Relaxed structures: Fm-3m BaF2(110) on P42/mnm ZnF2(110)

3 cells of BaF2(110) on 4 of ZnF2(110), with [001] along [001]; the film is strained by +1.8% and +1.4% in the plane and −1.3% along its normal. The learned potential PET-MAD placed the film on the substrate, for up to three pairs of terminations. DFT then relaxed up to 6 Å on each side of the interface, with the rest of the substrate held and the rest of the film rigid, and the same atoms of each slab alone.

The interface (27 Ba, 150 F and 48 Zn atoms), relaxed in r2SCAN+rVV10:
225
Lattice="6.264 0 0 0 13.2454 0 0 0 51.84" pbc="T T F"
F 0.002 -0.001 6.789
F 3.134 -0.001 6.789
F 0.002 6.622 6.789
F 3.134 6.622 6.789
Zn 1.568 0.003 7.926
Zn 4.7 0.003 7.926
F 1.57 2.089 7.945
F 4.702 2.089 7.945
Zn 1.568 6.626 7.926
Zn 4.7 6.626 7.926
F 1.57 8.712 7.945
F 4.702 8.712 7.945
F 1.568 4.542 7.957
F 4.7 4.542 7.957
F 1.568 11.164 7.957
F 4.7 11.164 7.957
Zn 0.004 3.315 8.16
Zn 3.136 3.315 8.16
Zn 0.004 9.938 8.16
Zn 3.136 9.938 8.16
F 0 0.009 9.361
F 3.132 0.009 9.361
F 0 6.632 9.361
F 3.132 6.632 9.361
F 0.001 3.308 10.124
F 3.133 3.308 10.124
F 0.001 9.93 10.124
F 3.133 9.93 10.124
Zn 0.001 0 11.357
Zn 3.133 0 11.357
F 1.568 1.308 11.405
F 4.7 1.308 11.405
Zn 1.567 3.31 11.438
Zn 4.699 3.31 11.438
F 1.568 5.313 11.402
F 4.7 5.313 11.402
Zn 0.001 6.622 11.357
Zn 3.133 6.622 11.357
F 1.568 7.931 11.405
F 4.7 7.931 11.405
Zn 1.567 9.933 11.438
Zn 4.699 9.933 11.438
F 1.568 11.936 11.402
F 4.7 11.936 11.402
F 0 3.311 12.704
F 3.132 3.311 12.704
F 0 9.934 12.704
F 3.132 9.934 12.704
F 0 0 13.403
F 3.132 0 13.403
F 0 6.623 13.403
F 3.132 6.623 13.403
Zn 1.566 0 14.709
Zn 4.698 0 14.709
F 1.566 2.005 14.709
F 4.698 2.005 14.709
Zn 0 3.311 14.709
Zn 3.132 3.311 14.709
F 1.566 4.617 14.709
F 4.698 4.617 14.709
Zn 1.566 6.623 14.709
Zn 4.698 6.623 14.709
F 1.566 8.628 14.709
F 4.698 8.628 14.709
Zn 0 9.934 14.709
Zn 3.132 9.934 14.709
F 1.566 11.24 14.709
F 4.698 11.24 14.709
F 0 0 16.015
F 3.132 0 16.015
F 0 6.623 16.015
F 3.132 6.623 16.015
F 0 3.311 16.715
F 3.132 3.311 16.715
F 0 9.934 16.715
F 3.132 9.934 16.715
Zn 0 0 18.021
Zn 3.132 0 18.021
F 1.566 1.306 18.021
F 4.698 1.306 18.021
Zn 1.566 3.311 18.021
Zn 4.698 3.311 18.021
F 1.566 5.317 18.021
F 4.698 5.317 18.021
Zn 0 6.623 18.021
Zn 3.132 6.623 18.021
F 1.566 7.929 18.021
F 4.698 7.929 18.021
Zn 1.566 9.934 18.021
Zn 4.698 9.934 18.021
F 1.566 11.94 18.021
F 4.698 11.94 18.021
F 0 3.311 19.326
F 3.132 3.311 19.326
F 0 9.934 19.326
F 3.132 9.934 19.326
F 0 0 20.026
F 3.132 0 20.026
F 0 6.623 20.026
F 3.132 6.623 20.026
Zn 1.566 -0.001 21.278
Zn 4.698 0 21.27
F 1.567 1.977 21.266
F 4.698 1.985 21.302
Zn 0.008 3.315 21.312
Zn 3.124 3.315 21.312
F 1.567 4.607 21.343
F 1.565 8.64 21.343
Zn 0.007 9.93 21.313
Zn 3.125 9.929 21.313
F 1.567 11.265 21.269
F 4.698 11.26 21.304
F 4.698 4.596 21.384
Zn 1.566 6.623 21.417
Zn 4.698 6.622 21.414
F 4.699 8.649 21.383
F 3.137 13.242 22.625
F 6.259 13.243 22.625
F 0.001 6.623 22.695
F 3.131 6.623 22.695
F 0.036 3.134 23.289
F 3.096 3.133 23.289
F 0.035 10.113 23.29
F 3.095 10.113 23.29
Zn 4.698 3.324 24.486
Zn 4.697 9.92 24.489
Zn 0.012 -0.001 24.551
Zn 3.121 -0.001 24.551
Zn 1.566 3.34 24.724
F 1.565 5.339 24.66
F 4.7 5.33 24.662
F 1.567 7.904 24.665
F 4.698 7.912 24.668
Zn 1.566 9.903 24.726
F 1.567 1.233 24.849
F 4.699 1.22 24.879
Zn 0.006 6.621 24.905
Zn 3.127 6.62 24.905
F 1.567 12.011 24.852
F 4.699 12.026 24.89
F 3.198 3.393 25.8
F 6.198 3.394 25.8
F 3.198 9.85 25.802
F 6.197 9.852 25.802
F 3.257 6.617 26.879
F 6.138 6.616 26.878
Ba 4.699 4.256 27.821
Ba 4.699 8.964 27.819
F 3.287 2.117 28.207
F 6.112 2.117 28.207
F 3.287 11.099 28.216
F 6.112 11.099 28.215
Ba 4.699 13.23 28.177
F 3.144 4.545 29.948
F 6.254 4.546 29.948
F 3.145 8.672 29.949
F 6.254 8.672 29.949
Ba 1.567 6.61 29.975
Ba 1.567 2.216 30.056
Ba 1.567 11.002 30.06
F 0.053 13.233 30.201
F 3.082 13.233 30.201
F 0.027 6.609 32.14
F 3.106 6.61 32.14
F 3.169 2.249 32.224
F 6.229 2.249 32.223
Ba 4.699 4.418 32.174
Ba 4.699 8.803 32.174
F 3.17 10.971 32.225
F 6.228 10.971 32.225
Ba 4.699 13.233 32.251
Ba 1.567 2.195 34.349
F 0.015 4.402 34.349
F 3.118 4.404 34.349
Ba 1.567 6.611 34.349
F 0.015 8.817 34.349
F 3.118 8.819 34.349
Ba 1.567 11.026 34.349
F 0.015 13.232 34.349
F 3.118 13.234 34.349
F 3.147 2.194 36.498
F 6.25 2.196 36.498
Ba 4.699 4.403 36.498
F 3.147 6.609 36.498
F 6.25 6.612 36.498
Ba 4.699 8.818 36.498
F 3.147 11.025 36.498
F 6.25 11.027 36.498
Ba 4.699 13.233 36.498
Ba 1.567 2.195 38.646
F 0.015 4.402 38.646
F 3.118 4.404 38.647
Ba 1.567 6.611 38.646
F 0.015 8.817 38.646
F 3.118 8.819 38.647
Ba 1.567 11.026 38.646
F 0.015 13.232 38.646
F 3.118 13.234 38.647
F 3.144 2.193 40.815
F 6.258 2.194 40.816
Ba 4.699 4.403 40.781
F 3.144 6.608 40.815
F 6.258 6.609 40.816
Ba 4.699 8.818 40.781
F 3.144 11.023 40.815
F 6.258 11.024 40.816
Ba 4.699 13.233 40.781
Ba 1.567 2.191 43.038
F 0.005 4.399 42.95
F 3.129 4.399 42.953
Ba 1.567 6.606 43.038
F 0.005 8.814 42.95
F 3.129 8.815 42.953
Ba 1.567 11.022 43.038
F 0.005 13.229 42.95
F 3.129 13.23 42.953
Ba 4.7 4.396 44.971
Ba 4.7 8.812 44.971
Ba 4.7 13.227 44.971
F 3.268 2.189 45.056
F 6.13 2.189 45.054
F 3.268 6.604 45.056
F 6.13 6.604 45.054
F 3.268 11.019 45.056
F 6.13 11.02 45.054

The strained slab of Fm-3m BaF2(110) alone (27 Ba and 54 F atoms), relaxed in r2SCAN+rVV10:
81
Lattice="6.264 0 0 0 13.2454 0 0 0 30.24" pbc="T T F"
F 3.268 2.191 6.56
F 6.131 2.191 6.563
Ba 4.7 4.398 6.648
F 3.267 6.603 6.561
F 6.129 6.604 6.56
Ba 4.699 8.813 6.648
F 3.268 11.021 6.563
F 6.128 11.022 6.562
Ba 4.7 13.229 6.648
Ba 1.566 2.194 8.579
Ba 1.566 6.609 8.578
Ba 1.567 11.024 8.579
F 0.007 4.403 8.668
F 3.127 4.402 8.667
F 0.007 8.816 8.668
F 3.127 8.817 8.668
F 0.007 13.231 8.67
F 3.128 13.232 8.668
F 3.142 2.195 10.807
F 6.255 2.196 10.806
Ba 4.697 4.404 10.841
F 3.143 6.61 10.809
F 6.254 6.611 10.808
Ba 4.698 8.818 10.842
F 3.142 11.025 10.807
F 6.255 11.026 10.806
Ba 4.697 13.233 10.84
Ba 1.565 2.197 12.974
F 0.013 4.403 12.974
F 3.117 4.406 12.974
Ba 1.565 6.612 12.974
F 0.013 8.819 12.974
F 3.117 8.821 12.974
Ba 1.565 11.027 12.974
F 0.013 13.234 12.974
F 3.117 13.236 12.974
F 3.145 2.196 15.122
F 6.248 2.198 15.123
Ba 4.697 4.405 15.123
F 3.145 6.611 15.122
F 6.248 6.613 15.123
Ba 4.697 8.82 15.123
F 3.145 11.026 15.122
F 6.248 11.028 15.123
Ba 4.697 13.235 15.123
Ba 1.565 2.197 17.271
F 0.013 4.403 17.271
F 3.117 4.406 17.271
Ba 1.565 6.612 17.271
F 0.013 8.819 17.271
F 3.117 8.821 17.271
Ba 1.565 11.027 17.271
F 0.013 13.234 17.271
F 3.117 13.236 17.271
F 3.143 2.195 19.439
F 6.257 2.195 19.441
Ba 4.698 4.405 19.406
F 3.143 6.61 19.439
F 6.257 6.61 19.441
Ba 4.698 8.82 19.406
F 3.143 11.025 19.439
F 6.257 11.026 19.441
Ba 4.698 13.235 19.406
F 0.004 4.401 21.575
F 3.128 4.401 21.577
F 0.004 8.816 21.575
F 3.128 8.816 21.577
F 0.004 13.231 21.575
F 3.128 13.231 21.577
Ba 1.566 2.193 21.663
Ba 1.566 6.608 21.663
Ba 1.566 11.023 21.663
Ba 4.699 4.398 23.596
Ba 4.699 8.813 23.596
Ba 4.699 13.228 23.596
F 3.267 2.19 23.68
F 6.129 2.191 23.679
F 3.267 6.606 23.68
F 6.129 6.606 23.679
F 3.267 11.021 23.68
F 6.129 11.021 23.679
